Relaxed surfaces of GaSi23 (Pm-3n)

Miller indices refer to the conventional cell with roughly a = 10.2 Å. A slab's termination, or an adsorbate's site, needn't be the most stable one. Unless it was free, the lattice is the bulk crystal's, which may come from another functional.

A (111) slab with Si46 beyond the crystal's formula (6 Ga and 184 Si atoms), relaxed in r2SCAN:
190
Lattice="14.4112 0 0 0 24.9609 0 0 0 26.2952" pbc="T T F"
Si 0.027 0.026 6.776
Si 6.394 14.669 7.322
Si 5.721 10.686 7.425
Si 9.417 11.993 7.453
Si 7.169 12.475 7.529
Ga 7.22 4.216 7.624
Si 13.76 1.956 7.876
Si 13.147 23.47 7.971
Si 1.99 24.609 7.96
Si 14.385 19.569 8.208
Si 4.933 2.761 8.332
Si 9.588 2.892 8.323
Si 7.138 6.881 8.409
Si 3.689 20.679 8.646
Si 0.853 13.681 8.675
Si 1.99 5.27 8.773
Si 10.69 8.205 8.833
Si 7.052 9.275 8.775
Si 2.637 15.035 8.808
Si 11.623 15.173 8.798
Si 11.369 17.385 8.847
Si 8.909 24.067 8.813
Si 2.884 1.571 8.904
Si 11.665 1.736 8.881
Si 9.3 10.128 8.901
Si 4.245 11.727 8.921
Si 9.769 13.808 8.888
Si 4.729 14.053 8.866
Si 7.997 15.382 8.907
Si 1.045 3.102 8.999
Si 2.047 19.166 9.021
Si 14.393 21.775 8.991
Si 2.237 22.546 9.026
Si 11.259 24.34 9.021
Si 1.892 11.751 9.088
Si 9.161 17.442 9.078
Si 8.321 1.206 9.235
Si 4.089 4.697 9.236
Si 9.235 6.599 9.269
Ga 0.014 0.101 9.496
Si 13.546 14.592 9.944
Si 13.157 18.48 9.86
Si 2.193 17.007 9.951
Si 6.37 2.119 10.074
Si 9.414 4.445 10.073
Si 5.849 5.911 10.102
Si 14.402 16.652 10.648
Si 1.507 6.511 10.687
Si 12.123 7.952 10.655
Si 0.019 8.299 10.656
Si 0.835 10.48 10.718
Si 8.634 19.008 10.71
Si 4.855 20.434 10.665
Si 7.157 20.814 10.669
Si 8.034 22.979 10.685
Si 7.218 4.162 10.815
Si 6.357 9.39 11.091
Si 4.57 10.941 11.13
Si 9.821 10.903 11.093
Si 7.209 15.518 11.138
Si 3.093 0.811 11.18
Si 12.21 2.29 11.163
Si 0.04 3.068 11.15
Si 10.26 13.228 11.163
Si 4.979 14.73 11.159
Si 13.552 21.929 11.217
Si 2.645 23.443 11.178
Si 11.762 23.479 11.179
Si 12.538 13.517 11.797
Si 3.606 16.569 11.802
Si 12.663 19.807 11.773
Si 5.323 1.064 11.879
Si 10.86 4.08 11.875
Si 5.472 7.361 11.894
Si 0.033 5.241 12.035
Si 11.709 9.848 11.992
Si 2.691 9.871 12.042
Si 7.196 17.689 12.03
Si 9.878 22.372 12.03
Si 12.203 6.023 12.063
Si 3.118 7.545 12.101
Si 13.512 11.378 12.069
Si 4.973 18.503 12.059
Si 10.315 20.039 12.052
Si 4.515 22.331 12.051
Si 6.319 23.879 12.079
Si 8.019 10.35 12.478
Si 4.957 12.796 12.514
Si 8.602 14.229 12.515
Si 12.208 0.361 12.567
Si 1.411 1.777 12.564
Si 0.835 22.889 12.591
Si 14.394 16.619 12.987
Si 7.217 4.188 13.131
Ga 0 8.32 13.148
Ga 7.206 20.801 13.148
Si 7.194 12.453 13.164
Si 0.017 0.022 13.308
Si 13 14.864 13.731
Si 2.203 16.279 13.728
Si 13.576 18.713 13.704
Si 5.809 2.411 13.78
Si 9.455 3.845 13.782
Si 6.393 6.29 13.817
Si 0.9 5.263 14.226
Si 11.293 9.096 14.194
Si 2.208 10.617 14.232
Si 8.092 17.722 14.216
Si 9.896 19.271 14.245
Si 4.096 21.563 14.243
Si 9.438 23.099 14.236
Si 2.702 6.793 14.303
Si 11.72 6.77 14.253
Si 14.379 11.399 14.261
Si 4.533 19.23 14.265
Si 7.215 23.913 14.265
Si 8.939 9.28 14.401
Si 3.551 12.561 14.421
Si 9.088 15.577 14.416
Si 10.805 0.071 14.493
Si 1.874 3.123 14.499
Si 1.748 21.795 14.522
Si 9.433 1.911 15.137
Si 4.152 3.413 15.132
Si 14.371 13.572 15.145
Si 2.201 14.351 15.132
Si 11.318 15.83 15.115
Si 2.649 18.122 15.116
Si 11.766 18.159 15.117
Si 0.859 19.673 15.078
Si 7.202 1.122 15.158
Si 4.59 5.738 15.203
Si 9.841 5.7 15.165
Si 8.054 7.251 15.204
Si 7.193 12.479 15.48
Si 13.576 6.16 15.577
Si 14.392 8.342 15.639
Si 2.289 8.688 15.64
Si 12.904 10.129 15.608
Si 6.377 18.622 15.61
Si 7.255 20.788 15.627
Si 9.556 21.168 15.63
Si 5.777 22.594 15.585
Si 0.009 24.95 15.647
Si 8.562 10.729 16.193
Si 4.997 12.195 16.222
Si 8.041 14.522 16.221
Si 12.218 24.594 16.345
Si 0.865 2.048 16.351
Si 1.254 23.121 16.435
Ga 14.398 16.54 16.8
Si 5.176 10.041 17.026
Si 10.322 11.943 17.059
Si 6.09 15.434 17.06
Si 12.519 4.89 17.207
Si 5.251 24.159 17.218
Si 13.367 13.538 17.296
Si 3.152 17.262 17.274
Si 12.174 19.056 17.269
Si 0.018 19.826 17.304
Si 12.365 22.435 17.274
Si 6.414 1.259 17.389
Si 9.682 2.588 17.429
Si 4.642 2.832 17.407
Si 10.166 4.913 17.374
Si 5.111 6.512 17.394
Si 2.746 14.905 17.414
Si 11.528 15.069 17.391
Si 3.042 24.217 17.449
Si 2.788 1.467 17.498
Si 11.774 1.606 17.487
Si 7.359 7.365 17.52
Si 3.721 8.436 17.462
Si 12.421 11.371 17.523
Si 5.503 17.535 17.483
Si 13.558 2.96 17.62
Si 10.722 20.922 17.649
Si 7.273 9.76 17.886
Si 4.823 13.749 17.972
Si 9.478 13.88 17.963
Si 0.026 22.032 18.087
Si 12.421 16.992 18.335
Si 1.264 18.132 18.324
Si 0.652 14.684 18.419
Ga 7.191 12.424 18.671
Si 7.242 4.165 18.766
Si 4.994 4.648 18.842
Si 8.69 5.955 18.871
Si 8.017 1.971 18.973
Si 14.384 16.615 19.519

A (100) slab (4 Ga and 92 Si atoms), relaxed in r2SCAN:
96
Lattice="10.1903 0 0 0 20.3805 0 0 0 24.1303" pbc="T T F"
Si 0 12.527 6.72
Si 0 18.044 6.72
Ga 5.095 15.285 7.332
Si 1.417 14.138 7.644
Si 8.774 14.138 7.644
Si 1.417 16.433 7.644
Si 8.774 16.433 7.644
Si 5.095 12.229 7.932
Si 5.095 18.341 7.932
Si 3.208 3.147 8.687
Si 6.983 3.147 8.687
Si 3.208 7.043 8.687
Si 6.983 7.043 8.687
Si 5.095 1.932 8.783
Si 5.095 8.258 8.783
Si 0 11.594 8.95
Si 3.287 13.457 8.967
Si 6.904 13.457 8.967
Si 3.287 17.114 8.967
Si 6.904 17.114 8.967
Si 0 18.977 8.95
Si 5.095 10.465 9.562
Si 5.095 20.106 9.562
Si 0 0.784 9.69
Si 0 9.407 9.69
Si 3.876 5.095 9.811
Si 6.314 5.095 9.811
Si 1.964 1.887 10.16
Si 8.226 1.887 10.16
Si 1.964 8.303 10.16
Si 8.226 8.303 10.16
Si 1.866 12.136 10.282
Si 8.324 12.136 10.282
Si 3.914 15.285 10.318
Si 6.277 15.285 10.318
Si 1.866 18.435 10.282
Si 8.324 18.435 10.282
Si 3.144 10.236 10.88
Si 7.047 10.236 10.88
Si 3.144 20.334 10.88
Si 7.047 20.334 10.88
Si 2.572 5.095 11.852
Si 7.619 5.095 11.852
Si 1.2 3.186 11.962
Si 8.99 3.186 11.962
Si 1.2 7.004 11.962
Si 8.99 7.004 11.962
Ga 0 0 12.065
Ga 0 10.19 12.065
Si 1.2 13.376 12.169
Si 8.99 13.376 12.169
Si 1.2 17.195 12.169
Si 8.99 17.195 12.169
Si 2.572 15.285 12.278
Si 7.619 15.285 12.278
Si 3.144 0.046 13.25
Si 7.047 0.046 13.25
Si 3.144 10.144 13.25
Si 7.047 10.144 13.25
Si 1.866 1.945 13.849
Si 8.324 1.945 13.849
Si 3.914 5.095 13.812
Si 6.277 5.095 13.812
Si 1.866 8.245 13.849
Si 8.324 8.245 13.849
Si 1.964 12.077 13.971
Si 8.226 12.077 13.971
Si 1.964 18.493 13.971
Si 8.226 18.493 13.971
Si 3.876 15.285 14.319
Si 6.314 15.285 14.319
Si 0 10.974 14.44
Si 0 19.597 14.44
Si 5.095 0.275 14.568
Si 5.095 9.915 14.568
Si 0 1.403 15.18
Si 3.287 3.267 15.163
Si 6.904 3.267 15.163
Si 3.287 6.924 15.163
Si 6.904 6.924 15.163
Si 0 8.787 15.18
Si 5.095 12.122 15.348
Si 5.095 18.448 15.348
Si 3.208 13.337 15.443
Si 6.983 13.337 15.443
Si 3.208 17.234 15.443
Si 6.983 17.234 15.443
Si 5.095 2.039 16.198
Si 5.095 8.151 16.198
Si 1.417 3.948 16.487
Si 8.774 3.948 16.487
Si 1.417 6.243 16.487
Si 8.774 6.243 16.487
Ga 5.095 5.095 16.799
Si 0 2.336 17.41
Si 0 7.854 17.41
